Relaxed structures: amorphous SiO2/HfO2 with an oxide layer of 50% In and 50% W

Each slab has the added oxide between SiO2 below and HfO2 above. Learned potentials melted, quenched and relaxed it. DFT then relaxed only its middle, for up to 12 steps.

A slab (Hf24In4O114Si24W4), relaxed in r2SCAN:
170
Lattice="10.5 0 0 0 10.5 0 0 0 30" pbc="T T F"
O 7.074 5.351 5.295
O 8.519 3.264 5.366
O 4.987 6.878 5.455
O 9.658 9.838 5.487
O 0.181 1.954 5.635
O 0.359 4.674 5.647
O 5.812 2.971 5.733
O 2.232 6.563 5.725
O 10.15 7.222 5.658
O 7.643 7.976 5.736
O 3.707 4.437 5.77
Si 6.57 6.749 5.946
Si 7.146 3.866 5.964
Si 9.993 3.36 6.058
Si 3.713 6.039 6.118
Si 0.732 6.16 6.226
Si 9.18 8.419 6.162
Si 0.029 0.477 6.286
O 3.584 1.677 6.378
Si 4.358 3.107 6.467
O 1.559 10.446 6.495
Si 2.772 0.63 7.337
O 6.54 6.491 7.534
O 7.267 3.893 7.588
O 9.779 0.637 7.731
O 9.819 3.483 7.669
O 3.912 6.239 7.722
O 9.44 8.628 7.781
O 0.684 6.24 7.856
O 3.672 9.899 7.938
O 4.418 3.445 8.037
Si 8.556 4.02 8.543
Si 5.299 6.483 8.546
O 2.139 1.494 8.565
Si 9.726 9.904 8.807
O 8.817 5.601 8.866
O 5.279 7.998 9.135
Si 10.312 6.176 9.212
Si 4.233 9.219 9.293
Si 4.508 3.9 9.584
O 5.451 5.251 9.606
O 0.62 10.136 9.67
O 8.468 9.986 9.824
Si 1.42 1.05 9.949
O 8.425 3.089 9.865
O 10.326 7.588 10.046
O 4.926 10.452 10.083
O 0.438 5.085 10.24
O 3.023 8.593 10.165
O 4.989 2.561 10.38
O 3.178 4.32 10.418
O 0.318 2.086 10.478
Si 4.325 1.2 10.94
O 2.691 1.05 10.981
Si 9.361 2.496 11.061
Si 8.337 10.117 11.447
Si 10.443 7.861 11.674
Si 3.006 8.064 11.698
O 8.68 1.192 11.771
Si 0.151 4.964 11.845
O 3.379 6.507 11.832
Si 3.09 4.914 11.945
O 6.862 9.731 12.014
O 9.626 3.725 12.103
O 9.418 9.057 12.07
O 1.453 8.271 12.158
O 10.043 6.405 12.296
O 4.882 0.941 12.451
O 1.589 4.684 12.53
O 4.203 8.87 12.483
Si 5.428 9.923 12.781
O 4.154 4.195 12.903
O 5.676 9.829 14.371
O 6.947 2.615 14.484
In 4.993 3.434 14.498
O 7.367 5.253 14.537
O 0.121 6.65 14.867
O 9.747 3.327 15.007
O 2.925 7.314 15.189
O 5.528 7.419 15.227
O 3.19 9.986 15.217
W 8.106 3.818 15.35
O 1.478 2.001 15.501
O 8.716 0.648 15.595
In 6.689 0.701 15.654
W 4.297 8.67 15.767
O 4.752 1.871 15.851
W 1.404 6.643 15.982
O 5.342 4.656 16.228
Hf 2.889 1.18 16.437
Hf 10.204 1.56 16.44
Hf 6.6 6.213 16.432
O 1.607 4.969 16.608
O 8.447 5.318 16.703
O 5.474 9.742 16.77
O 7.871 2.927 17.008
O 1.185 0.2 17.236
O 8.251 8.716 17.187
O 0.988 7.821 17.274
O 3.603 8.348 17.506
O 3.019 2.608 18.017
O 10.394 2.969 17.998
O 6.023 7.292 18.005
In 4.872 3.874 18.102
O 9.492 0.538 18.265
O 3.513 0.057 18.507
O 6.861 0.25 18.53
Hf 8.682 4.27 18.502
Hf 1.801 9.312 18.541
Hf 1.554 4.121 18.606
O 6.706 4.94 18.57
O 3.323 5.217 18.581
O 10.4 5.429 18.623
W 8.512 9.509 18.695
Hf 5.304 9.282 18.802
O 9.968 8.562 19.368
O 5.118 2.528 19.665
O 7.252 8.531 19.734
O 8.364 2.801 19.908
Hf 6.562 6.537 19.921
O 1.808 7.769 19.884
Hf 3.274 1.47 19.961
In 10.26 1.544 20.026
Hf 6.829 1.484 20.13
O 1.593 2.68 20.113
Hf 3.352 6.474 20.125
Hf 10.48 6.729 20.099
O 4.764 7.867 20.136
O 1.576 0.061 20.284
O 8.527 5.771 20.317
O 5.085 0.117 20.53
O 1.534 5.328 20.531
O 8.514 0.187 20.581
O 5.049 5.344 20.602
O 3.281 1.294 22.175
O 6.786 1.291 22.174
O 10.284 1.294 22.178
O 3.281 6.545 22.176
O 6.786 6.541 22.172
O 10.287 6.542 22.172
O 3.285 4.015 22.371
O 6.784 4.013 22.365
O 10.285 4.014 22.373
O 3.284 9.266 22.374
O 6.785 9.263 22.368
O 10.284 9.265 22.369
Hf 1.535 5.13 22.66
Hf 5.035 5.129 22.656
Hf 8.535 5.128 22.654
Hf 1.533 10.38 22.66
Hf 5.035 10.378 22.657
Hf 8.535 10.38 22.659
Hf 3.284 2.542 23.76
Hf 6.784 2.543 23.758
Hf 10.284 2.542 23.764
Hf 3.283 7.793 23.762
Hf 6.785 7.791 23.758
Hf 10.284 7.792 23.758
O 1.534 1.248 24.135
O 5.034 1.246 24.129
O 8.535 1.248 24.134
O 1.532 6.497 24.135
O 5.036 6.495 24.13
O 8.536 6.497 24.128
O 1.535 3.691 24.188
O 5.035 3.688 24.183
O 8.531 3.69 24.185
O 1.531 8.94 24.186
O 5.035 8.937 24.184
O 8.533 8.939 24.185

A slab (Hf24In4O114Si24W4), relaxed in r2SCAN:
170
Lattice="10.5 0 0 0 10.5 0 0 0 30" pbc="T T F"
O 1.726 0.815 5.41
O 8.563 4.352 5.464
O 8.873 7.211 5.543
O 9.904 9.843 5.531
O 4.494 1.259 5.609
O 7.326 1.817 5.734
O 9.898 2.016 5.768
O 2.766 3.223 5.791
O 5.592 3.574 6.015
Si 0.227 0.651 6.072
Si 2.967 1.622 6.102
Si 8.563 2.838 6.149
Si 8.208 5.837 6.12
O 6.58 5.995 6.072
Si 5.797 2.002 6.277
O 1.761 5.754 6.296
Si 9.53 8.482 6.359
Si 2.728 4.519 6.745
Si 5.654 4.928 6.881
O 0.451 7.987 6.913
O 4.114 5.325 7.006
Si 1.43 6.865 7.447
O 8.553 8.902 7.572
O 0.432 0.506 7.688
O 2.876 1.287 7.697
O 8.64 5.703 7.691
O 5.712 1.647 7.848
O 8.455 3.114 7.763
O 2.737 7.598 8.077
O 2.188 3.916 8.16
O 6.353 4.644 8.327
Si 7.969 4.474 8.537
Si 1.719 0.686 8.672
O 0.811 6.047 8.699
O 6.681 10.021 8.99
Si 8.082 9.222 9.07
Si 5.974 0.927 9.262
O 2.36 9.889 9.264
Si 1.786 4.93 9.403
Si 2.446 8.332 9.549
O 7.717 7.77 9.756
O 1.266 1.64 9.879
O 9.126 10.094 9.928
O 8.491 4.607 10.044
O 3.143 5.658 9.981
O 4.757 0.31 10.19
O 6.815 1.974 10.17
O 1.116 7.95 10.325
O 3.756 8.307 10.584
O 1.205 4.32 10.765
O 5.507 6.41 10.839
Si 6.819 7.347 11.035
Si 4.743 9.49 11.168
Si 1.186 1.43 11.475
O 6.171 8.786 11.532
Si 8.361 4.849 11.64
Si 9.279 10.215 11.556
W 3.809 6.095 11.682
O 0.382 0.063 11.841
Si 7.084 2.017 11.79
O 2.709 1.632 12.022
O 7.715 6.311 11.955
O 8.199 0.843 12.07
O 0.181 2.513 12.136
In 0.327 7.6 12.149
O 7.608 3.522 12.178
O 9.117 8.749 12.179
Si 0.672 4.044 12.287
O 5.588 1.776 12.407
O 4.077 4.568 12.381
O 9.857 5.055 12.35
O 2.182 6.57 12.39
O 4.139 10.084 12.563
Si 4.107 1.212 12.767
O 4.554 7.277 13.215
O 1.608 4.039 13.599
O 3.842 1.65 14.311
O 10.419 7.727 14.257
O 7.476 2.126 14.466
W 4.781 7.956 14.864
O 5.444 9.609 15.008
Hf 2.76 3.326 15.108
O 4.227 4.511 15.438
O 9.562 3.319 15.676
O 5.888 6.879 15.734
O 3.304 7.967 15.807
W 10.026 7.562 15.959
In 4.643 0.679 16.147
W 7.775 2.54 16.086
O 9.972 5.791 16.3
O 1.54 4.216 16.477
Si 10.442 4.234 16.641
O 8.469 8.27 16.552
O 2.926 1.824 16.651
O 7.293 4.345 16.738
O 6.166 1.883 16.779
O 0.831 8.286 16.821
Hf 5.4 5.146 16.879
O 8.679 1.218 16.992
O 4.008 10.064 17.904
O 4.12 6.344 18.048
In 2.78 8.234 18.048
O 4.599 3.81 18.179
O 9.95 3.997 18.178
O 6.634 6.368 18.417
O 6.585 9.912 18.38
Hf 7.738 8.204 18.541
Hf 2.671 1.189 18.582
O 1.636 6.479 18.633
O 1.515 10.06 18.568
O 1.836 3.024 18.805
Hf 7.935 0.963 18.878
Hf 2.826 4.819 18.853
O 9.147 6.783 18.935
O 7.417 2.938 18.97
Hf 8.071 4.85 18.983
O 9.027 9.575 19.22
O 4.236 1.301 19.829
O 9.59 1.434 19.891
O 4.089 8.284 19.911
Hf 5.243 9.986 19.924
In 5.468 3.065 20.021
Hf 5.239 6.564 20.043
Hf 0.213 3.103 20.062
Hf 0.243 6.434 20.097
Hf 0.253 10.123 20.096
O 4.044 4.983 20.397
O 6.674 8.214 20.413
O 6.688 1.003 20.528
O 1.488 1.262 20.546
O 9.424 4.704 20.466
O 1.456 4.794 20.538
O 6.677 4.919 20.519
O 0.997 8.267 20.564
O 0.232 3.019 22.183
O 5.482 3.019 22.189
O 0.23 6.52 22.184
O 5.479 6.521 22.189
O 0.229 10.018 22.184
O 5.478 10.02 22.19
O 2.761 3.02 22.383
O 8.009 3.021 22.387
O 2.758 6.519 22.383
O 8.007 6.523 22.387
O 2.757 10.02 22.384
O 8.007 10.021 22.387
Hf 1.646 1.27 22.667
Hf 6.896 1.271 22.675
Hf 1.648 4.768 22.668
Hf 6.897 4.771 22.673
Hf 1.645 8.269 22.668
Hf 6.894 8.271 22.677
Hf 4.232 3.018 23.773
Hf 9.484 3.02 23.771
Hf 4.23 6.518 23.774
Hf 9.483 6.52 23.771
Hf 4.229 10.019 23.774
Hf 9.483 10.019 23.771
O 0.278 1.271 24.139
O 5.527 1.269 24.146
O 0.279 4.768 24.139
O 5.527 4.769 24.144
O 0.278 8.27 24.142
O 5.526 8.27 24.149
O 3.085 1.27 24.197
O 8.337 1.271 24.2
O 3.086 4.77 24.197
O 8.339 4.772 24.199
O 3.085 8.27 24.195
O 8.338 8.272 24.2

A slab (Hf24In4O114Si24W4), relaxed in r2SCAN:
170
Lattice="10.5 0 0 0 10.5 0 0 0 30" pbc="T T F"
O 9.453 1.031 5.412
O 2.692 1.472 5.424
O 0.976 9.902 5.404
O 3.265 4.152 5.646
O 9.105 8.671 5.61
O 3.424 9.337 5.597
O 4.354 6.725 5.67
O 8.498 3.562 5.793
Si 9.963 10.041 5.923
O 0.69 3.065 6.042
Si 2.359 10.477 6.019
O 5.934 4.643 6.081
O 8.193 6.123 6.137
Si 9.647 2.476 6.206
Si 2.338 2.895 6.174
Si 4.397 5.188 6.285
Si 4.208 8.184 6.417
Si 7.524 4.675 6.521
Si 8.807 7.499 6.743
O 5.645 8.907 6.695
O 9.979 10.101 7.545
O 10.143 7.243 7.606
O 2.252 0.192 7.651
O 2.799 2.696 7.731
O 9.347 2.107 7.77
O 3.351 7.867 7.77
O 7.481 0.161 7.897
O 3.961 5.355 7.853
O 7.769 8.031 7.85
Si 6.704 9.219 7.88
O 7.533 4.379 8.108
Si 9.003 0.622 8.327
Si 2.952 1.328 8.595
Si 3.072 6.487 8.605
O 1.5 6.109 8.738
O 4.458 0.77 8.859
Si 0.341 7.175 9.066
O 5.828 9.104 9.269
O 1.113 8.496 9.614
Si 7.171 4.344 9.683
O 9.364 0.411 9.862
O 2.121 1.508 9.969
O 5.59 4.138 9.952
O 3.803 6.764 10.029
Si 4.806 10.136 9.97
O 2.933 3.915 10.132
O 0.272 3.373 10.224
O 8.072 3.151 10.34
O 9.917 6.688 10.299
O 7.54 5.724 10.458
O 3.374 9.61 10.541
Si 1.761 2.929 10.693
Si 4.317 4.091 10.937
Si 1.904 8.999 10.946
O 5.655 0.376 11.142
Si 9.47 3.212 11.193
Si 8.857 6.061 11.345
Si 9.824 0.259 11.399
O 0.811 10.052 11.614
Si 3.787 6.863 11.662
O 4.538 2.757 11.859
O 2.364 7.727 11.914
O 9.666 1.785 11.981
O 9.372 4.65 11.998
O 4.004 5.254 12.013
O 8.702 9.783 12.051
Si 5.285 1.397 12.316
O 1.763 2.863 12.288
O 8.487 7.144 12.515
O 5 7.515 12.489
Si 8.309 8.654 13.117
O 6.566 1.768 13.214
O 4.184 0.679 13.303
In 2.985 2.526 13.801
O 6.861 8.756 13.81
O 6.564 4.55 14.023
In 5.869 6.562 14.153
O 9.38 8.92 14.337
O 3.52 6.227 14.401
In 5.501 10.105 14.589
O 8.535 2.757 14.787
W 6.849 2.929 14.783
O 1.224 8.132 15.001
O 1.248 2.086 15.07
O 4.46 3.023 15.058
W 2.849 7.532 15.374
O 4.158 8.761 15.392
O 6.152 1.123 15.736
O 6.765 6.762 16.004
W 9.918 9.041 16.07
O 3.211 0.699 16.504
O 0.692 10.289 16.499
O 6.619 3.326 16.632
W 1.643 1.576 16.711
O 8.513 9.873 16.777
Hf 4.708 2.234 16.947
O 9.645 7.497 16.873
O 2.647 6.798 16.961
O 2.582 3.141 17.12
Hf 7.601 6.756 17.763
O 8.752 5.007 18.102
O 0.518 1.81 18.207
O 5.61 0.922 18.35
O 8.315 1.769 18.521
O 6.669 8.503 18.548
Hf 7.381 10.474 18.548
O 4.95 3.383 18.557
Hf 7.388 3.589 18.619
O 0.98 5.113 18.637
O 6.393 5.47 18.698
O 0.937 8.656 18.764
Hf 2.075 6.883 18.903
O 3.054 1.544 19.024
Hf 2.432 3.565 19.236
O 3.596 8.25 19.153
O 3.385 5.454 19.352
In 2.44 10.079 19.431
O 8.965 7.096 19.605
O 9.036 10.213 19.72
Hf 9.925 5.238 19.852
Hf 9.926 1.689 19.963
O 8.976 3.501 20.124
Hf 5.296 8.691 20.139
Hf 4.831 1.649 20.208
Hf 5.098 4.957 20.202
Hf 10.095 8.621 20.291
O 0.94 3.211 20.521
O 6.398 3.285 20.526
O 6.509 10.406 20.496
O 0.854 6.842 20.607
O 0.808 10.493 20.639
O 3.811 3.359 20.733
O 5.742 6.851 20.72
O 4.086 10.307 20.652
O 2.677 1.617 22.224
O 7.928 1.616 22.226
O 2.676 5.11 22.222
O 7.926 5.113 22.227
O 2.675 8.616 22.22
O 7.924 8.614 22.225
O 0.149 1.619 22.42
O 5.399 1.611 22.414
O 0.147 5.114 22.418
O 5.398 5.108 22.419
O 0.147 8.616 22.42
O 5.397 8.61 22.416
Hf 1.266 3.367 22.708
Hf 6.516 3.361 22.707
Hf 1.261 6.864 22.704
Hf 6.512 6.86 22.707
Hf 1.263 10.367 22.706
Hf 6.514 10.362 22.707
Hf 3.931 1.61 23.807
Hf 9.179 1.616 23.811
Hf 3.928 5.108 23.808
Hf 9.179 5.113 23.811
Hf 3.925 8.61 23.805
Hf 9.176 8.613 23.81
O 2.635 3.365 24.183
O 5.078 3.357 24.233
O 7.885 3.364 24.184
O 10.328 3.367 24.237
O 2.631 6.865 24.175
O 5.072 6.859 24.231
O 7.881 6.867 24.182
O 10.323 6.863 24.233
O 2.633 10.362 24.179
O 5.075 10.361 24.229
O 7.882 10.364 24.182
O 10.324 10.366 24.232

A slab (Hf24In4O114Si24W4), relaxed in r2SCAN:
170
Lattice="10.5 0 0 0 10.5 0 0 0 30" pbc="T T F"
O 9.097 1.572 5.291
O 8.231 4.339 5.38
O 7.171 6.848 5.381
O 8.261 9.441 5.437
O 0.413 10.182 5.68
Si 9.341 0.075 5.942
O 3.192 10.084 6.032
Si 8.939 3.014 6.083
O 5.529 4.785 6.052
Si 7.1 5.345 6.062
Si 7.196 8.347 6.069
O 5.653 8.899 6.087
O 5.599 0.946 6.265
O 2.897 3.779 6.504
O 10.487 3.394 6.594
Si 4.717 10.113 6.652
Si 1.708 10.411 6.664
O 1.726 1.472 7.103
O 7.702 2.66 7.107
Si 4.393 4.19 7.11
Si 1.526 3.075 7.168
Si 6.295 1.896 7.404
O 9.164 0.213 7.56
O 7.541 5.536 7.621
O 7.702 8.119 7.598
O 5.116 2.912 7.806
O 1.435 9.415 7.92
O 4.138 5.215 8.343
O 4.487 10.1 8.261
O 6.744 0.899 8.595
Si 7.386 6.855 8.565
O 2.979 7.45 8.575
O 1.603 3.578 8.701
Si 8.28 0.438 8.88
Si 4.268 6.606 9.144
O 5.848 6.997 9.064
Si 1.961 8.573 9.209
O 9.147 1.523 9.7
O 8.299 6.597 9.849
O 8.097 9.627 9.85
Si 4.252 10.211 9.842
O 0.665 8.178 10.143
O 2.933 9.36 10.232
O 3.842 1.182 10.294
Si 1.542 3.907 10.301
O 5.539 9.646 10.599
O 4.15 6.676 10.744
O 1.112 1.06 10.75
O 0.032 3.49 10.752
O 2.097 5.344 10.795
Si 10.205 1.897 10.861
Si 7.034 9.395 11.044
O 2.555 3.073 11.242
Si 2.618 1.469 11.345
Si 8.11 6.616 11.464
Si 3.503 5.55 11.696
Si 0.14 8.169 11.695
O 7.167 7.936 11.763
O 4.755 4.512 11.907
O 9.632 6.915 11.977
O 7.333 5.356 12.085
O 9.498 1.547 12.268
O 9.842 9.469 12.258
O 7.376 10.374 12.304
O 1.477 8.143 12.626
Si 6.153 4.391 12.74
O 2.92 0.94 12.794
O 6.622 2.868 12.849
O 4.384 8.603 12.837
Si 8.94 0.163 12.876
O 3.122 6.129 13.144
W 2.945 8.012 13.722
In 6.04 8.92 14.085
O 5.869 4.932 14.269
O 8.595 0.371 14.423
In 7.014 1.686 14.438
O 9.351 3.719 14.635
In 3.462 1.017 14.741
O 5.489 0.295 14.768
O 2.753 9.43 14.768
O 7.662 7.951 14.859
O 4.671 7.415 15.052
O 2.187 7.006 15.331
O 4.384 3.052 15.581
Si 5.604 4.116 15.643
O 1.988 1.572 15.999
O 6.987 3.238 16.003
W 9 3.782 16.299
O 7.965 5.642 16.384
W 3.606 6.627 16.362
W 8.038 7.459 16.566
O 9.559 2.142 16.85
O 5.187 5.279 16.77
In 2.387 3.261 16.886
O 9.582 8.314 16.896
O 10.321 4.834 16.972
O 2.724 5.264 17.199
O 6.674 8.277 17.375
O 3.659 7.832 17.637
O 8.668 6.768 18.635
O 3.66 3.166 18.66
O 0.998 3.291 18.693
O 8.909 10.4 18.704
O 6.213 0.02 18.82
O 6.163 3.275 18.844
O 8.875 3.532 18.757
O 0.884 10.361 18.784
O 3.732 10.453 18.773
Hf 10.047 1.614 18.886
O 0.814 6.928 18.864
Hf 5.059 8.801 18.939
Hf 4.971 4.91 18.986
Hf 10.08 8.699 18.951
Hf 10.086 5.197 19.059
O 5.724 6.778 19.094
Hf 4.889 1.579 19.273
O 3.351 5.244 20.138
O 3.421 8.453 20.235
Hf 2.261 10.344 20.241
Hf 2.228 3.315 20.295
Hf 7.575 3.408 20.336
Hf 7.422 6.857 20.299
Hf 7.603 10.395 20.295
Hf 2.146 6.911 20.357
O 8.663 8.573 20.435
O 8.701 1.665 20.456
O 8.654 5.205 20.603
O 0.885 1.649 20.686
O 3.421 1.621 20.659
O 0.876 5.05 20.735
O 6.152 8.711 20.712
O 6.177 1.62 20.829
O 6.113 4.994 20.754
O 0.892 8.662 20.761
O 2.035 3.37 22.423
O 7.285 3.364 22.429
O 2.035 6.868 22.427
O 7.284 6.868 22.428
O 2.033 10.366 22.422
O 7.285 10.374 22.429
O 4.758 3.368 22.622
O 10.008 3.37 22.62
O 4.758 6.868 22.622
O 10.006 6.869 22.621
O 4.757 10.37 22.618
O 10.006 10.368 22.618
Hf 0.622 1.619 22.904
Hf 5.875 1.619 22.914
Hf 0.623 5.12 22.91
Hf 5.872 5.117 22.912
Hf 0.622 8.619 22.908
Hf 5.872 8.62 22.909
Hf 3.285 3.366 24.01
Hf 8.538 3.367 24.013
Hf 3.287 6.867 24.011
Hf 8.537 6.868 24.012
Hf 3.286 10.367 24.008
Hf 8.538 10.368 24.012
O 1.992 1.619 24.377
O 4.433 1.616 24.436
O 7.243 1.621 24.392
O 9.686 1.617 24.433
O 1.992 5.119 24.385
O 4.433 5.117 24.436
O 7.243 5.12 24.384
O 9.684 5.118 24.436
O 1.992 8.622 24.383
O 4.433 8.618 24.433
O 7.242 8.622 24.383
O 9.684 8.619 24.436

A slab (Hf24In4O114Si24W4), relaxed in r2SCAN:
170
Lattice="10.5 0 0 0 10.5 0 0 0 30" pbc="T T F"
O 8.393 4.509 5.217
O 8.244 7.063 5.207
O 7.973 9.884 5.291
O 0.347 5.81 5.428
O 7.394 2.097 5.559
O 5.726 4.216 5.692
O 3.001 4.612 5.721
Si 9.213 5.822 5.743
O 9.852 1.128 5.895
Si 7.237 3.66 5.995
Si 8.273 8.459 6.048
Si 8.248 0.815 6.067
O 0.649 3.451 6.138
Si 1.443 4.853 6.231
O 4.195 2.248 6.328
Si 4.308 3.884 6.415
O 9.821 8.393 6.485
Si 0.405 1.994 6.775
O 1.873 1.411 7.026
O 1.326 9.439 7.295
Si 3.43 1.327 7.415
O 9.158 5.789 7.37
O 7.431 8.527 7.464
O 3.8 10.243 7.52
O 7.784 0.582 7.621
O 7.485 3.846 7.608
O 1.698 5.361 7.762
Si 0.031 8.687 7.888
O 4.382 4.26 8.019
O 3.086 7.684 8.082
Si 2.68 9.255 8.143
O 10.147 2.132 8.171
Si 8.338 4.94 8.466
Si 7.905 9.722 8.502
Si 1.965 6.646 8.701
O 0.535 7.417 8.758
O 9.495 9.501 8.832
O 3.798 1.893 8.888
Si 4.503 3.287 9.301
O 7.344 5.908 9.317
O 9.333 4.186 9.515
Si 10.102 2.756 9.63
O 2.298 9.705 9.66
O 7.023 9.809 9.83
O 5.929 3.184 10.017
O 1.107 2.887 10.209
O 2.319 6.173 10.203
O 4.875 5.896 10.409
O 9.334 1.669 10.515
O 3.425 3.815 10.514
Si 6.477 6.149 10.67
O 4.589 9.53 10.715
Si 3.081 10.048 11.046
Si 3.476 5.483 11.068
Si 6.154 9.25 11.102
Si 2.321 2.652 11.228
O 6.553 7.659 11.194
O 2.974 1.194 11.268
Si 6.338 3.424 11.619
O 6.883 4.957 11.712
Si 8.961 1.671 12.08
O 7.452 2.324 12.099
O 2.445 9.395 12.349
O 5.113 2.982 12.522
O 6.406 9.955 12.503
O 3.311 5.505 12.646
O 9 0.253 12.73
O 2.076 3.257 12.655
O 9.899 2.77 12.807
In 5.807 1.197 13.351
O 9.328 7.552 13.518
O 0.831 5.8 13.671
W 2.319 4.558 14.077
O 9.073 4.851 14.208
In 9.377 9.436 14.181
In 2.497 10.116 14.247
Si 9.86 3.446 14.27
Si 9.912 6.284 14.32
O 4.148 0.741 14.487
O 0.579 0.004 14.866
O 0.9 3.446 14.884
O 3.637 3.806 14.899
O 6.55 1.602 15.248
O 9.179 2.441 15.347
O 3.042 8.484 15.45
O 2.364 5.824 15.568
O 9.859 6.627 15.903
O 4.903 6.129 16.05
O 8.302 9.79 15.967
O 5.463 9.518 16.171
Hf 4.807 1.016 16.437
Hf 0.371 1.357 16.443
W 2.998 7.184 16.622
O 2.795 0.993 16.657
Hf 7.594 2.451 16.739
O 7.177 7.44 16.705
O 7.327 4.593 16.925
O 5.408 2.942 17.002
W 6.964 9.165 17.024
W 5.255 4.789 17.164
Hf 8.76 6.153 17.49
O 1.501 7.532 17.539
O 9.218 1.588 17.596
O 6.737 0.715 17.735
O 1.212 2.574 17.757
O 3.561 4.716 17.779
O 0.771 10.47 17.834
O 4.065 7.692 18.016
O 9.91 4.751 18.139
O 9.175 8.212 18.42
O 4.449 0.861 18.605
Hf 2.455 1.075 18.688
O 6.322 8.769 18.841
O 5.695 5.176 18.902
Hf 0.674 8.735 19.045
Hf 0.881 3.944 19.186
O 7.541 2.759 19.381
O 7.964 6.186 19.511
O 2.565 9.531 19.517
In 9.227 1.411 19.626
O 2.687 2.863 19.739
O 1.972 5.448 19.726
Hf 6.051 1.135 19.85
Hf 4.268 8.518 19.906
Hf 3.734 4.735 19.988
Hf 7.914 8.265 20.042
O 7.78 10.46 20.214
Hf 7.153 4.498 20.302
O 10.493 10.338 20.289
O 5.316 3.186 20.496
O 0.49 7.459 20.534
O 10.381 2.916 20.564
O 4.486 6.655 20.56
O 5.176 10.061 20.858
O 6.794 7.496 21.557
O 9.053 8.463 21.787
O 8.489 4.386 21.872
O 3.49 4.848 22.104
O 6.12 1.466 22.213
O 8.828 1.57 22.242
O 6.018 4.913 22.223
O 3.557 8.318 22.228
Hf 9.915 10.378 22.178
O 3.507 1.468 22.264
O 0.736 4.94 22.447
Hf 0.066 6.937 22.43
Hf 4.997 3.194 22.6
Hf 5.103 6.728 22.63
Hf 10.165 3.139 22.707
O 0.807 1.281 22.771
Hf 4.904 10.407 22.942
O 0.829 8.885 22.977
Hf 7.678 8.149 23.301
O 5.703 8.676 23.431
Hf 7.59 4.841 23.625
O 8.982 6.574 23.637
Hf 2.283 4.943 23.749
O 8.417 10.049 23.74
Hf 7.457 1.528 23.778
Hf 2.383 1.664 23.91
Hf 2.523 8.29 23.886
O 3.63 3.264 24.14
O 6.351 3.28 24.108
O 6.552 6.515 24.127
O 3.708 6.556 24.149
O 1.254 6.699 24.191
O 8.826 3.197 24.259
O 1.152 3.273 24.312
O 3.084 10.245 24.335
O 5.841 0.584 24.517
